Relaxed point defects in Ca15Ge7Si2O32 (P1)

Each is one defect in a periodic cell, named by the atoms that it adds and removes. Nearby atoms may have rearranged, and its site needn't be the most stable one. Unless it was free, the lattice is the bulk crystal's, which may come from another functional.

One Ge vacancy (Ca30Ge13O64Si4), relaxed in r2SCAN:
111
Lattice="10.4727 0.0027 0.0015 0.0029 11.3721 -0.0033 10.4776 11.3474 13.4562" pbc="T T T"
Ca 2.634 5.679 0.013
Ca 7.831 5.663 0.015
Ge 10.47 11.358 0.013
O 1.159 1.544 0.204
O 6.949 1.893 0.32
O 1.112 7.469 0.327
O 6.382 7.522 0.319
O 1.19 10.833 1.44
O 9.227 12.18 1.375
Si 7.505 12.316 1.501
Ca 5.235 3 1.563
O 6.894 10.825 1.614
Si 2.005 12.356 1.583
Ca 10.28 3.137 1.665
O 6.305 5.106 1.687
O 11.561 5.067 1.691
O 3.843 6.741 1.692
Ge 5.587 6.738 1.699
O 9.073 6.696 1.699
Ge 10.815 6.691 1.715
Ca 2.604 8.829 1.651
Ca 7.873 8.853 1.712
O 3.588 12.394 1.666
O 6.954 13.057 2.884
O 11.774 13.078 2.871
O 6.358 7.508 3.095
O 11.589 7.469 3.101
Ca 5.183 11.268 3.074
Ca 10.314 11.288 3.33
Ca 2.628 5.62 3.354
Ca 7.82 5.644 3.384
O 4.124 3.734 3.632
O 3.7 9.477 3.605
O 9.311 3.771 3.662
O 8.952 9.423 3.712
Ca 13.037 13.8 4.946
Ge 4.864 4.518 5.04
O 11.842 4.559 5.033
O 4.128 6.146 5.038
O 6.428 10.285 5.01
O 11.698 10.335 4.981
Ge 13.452 10.284 5.01
O 14.242 11.876 4.974
Ca 7.774 13.8 4.994
Ge 10.095 4.539 5.056
O 6.61 4.561 5.065
O 9.358 6.163 5.059
Ca 5.243 8.169 5.059
Ca 10.502 8.158 5.071
Ge 8.166 10.226 5.087
O 8.942 11.84 5.063
O 14.188 9.508 6.422
O 9.327 15.144 6.445
O 14.563 15.132 6.434
O 8.95 9.493 6.497
Ca 10.471 11.344 6.742
Ca 15.708 11.346 6.743
Ca 13.094 17.021 6.729
Ca 7.851 17.04 6.751
O 11.615 7.544 7.039
O 6.379 7.557 7.05
O 11.993 13.196 6.986
O 6.754 13.181 7.062
O 12.001 10.849 8.421
Ge 12.777 12.463 8.396
Ca 10.44 14.53 8.412
Ca 15.7 14.519 8.424
O 11.584 16.526 8.424
O 16.814 16.543 8.446
Ge 10.848 18.149 8.427
O 14.333 18.128 8.418
Ge 16.078 18.171 8.444
Ca 7.905 8.888 8.537
Ca 13.168 8.888 8.49
O 6.701 10.813 8.51
Ge 7.491 12.405 8.474
O 9.244 12.354 8.503
O 14.514 12.405 8.474
O 9.101 18.13 8.45
O 11.991 13.266 9.772
O 11.631 18.918 9.821
O 17.242 13.212 9.879
O 16.818 18.955 9.851
Ca 13.122 17.045 10.1
Ca 18.315 17.069 10.129
Ca 10.629 11.401 10.154
Ca 15.76 11.421 10.41
O 9.353 15.219 10.382
O 14.584 15.181 10.388
O 9.168 9.611 10.613
O 13.989 9.632 10.599
O 17.354 10.295 11.818
Ca 13.07 13.835 11.772
Ca 18.339 13.86 11.833
O 17.1 15.948 11.792
Ge 10.127 15.998 11.768
O 11.87 15.993 11.784
Ge 15.356 15.951 11.784
O 9.382 17.622 11.792
O 14.637 17.583 11.796
Ca 10.663 19.552 11.818
Si 18.937 10.333 11.9
O 14.048 11.864 11.87
Ca 15.707 19.689 11.921
Si 13.437 10.372 11.982
O 19.752 11.855 12.044
O 11.715 10.51 12.108
O 14.56 15.167 13.164
O 19.83 15.22 13.156
O 13.993 20.795 13.163
O 19.783 21.145 13.279
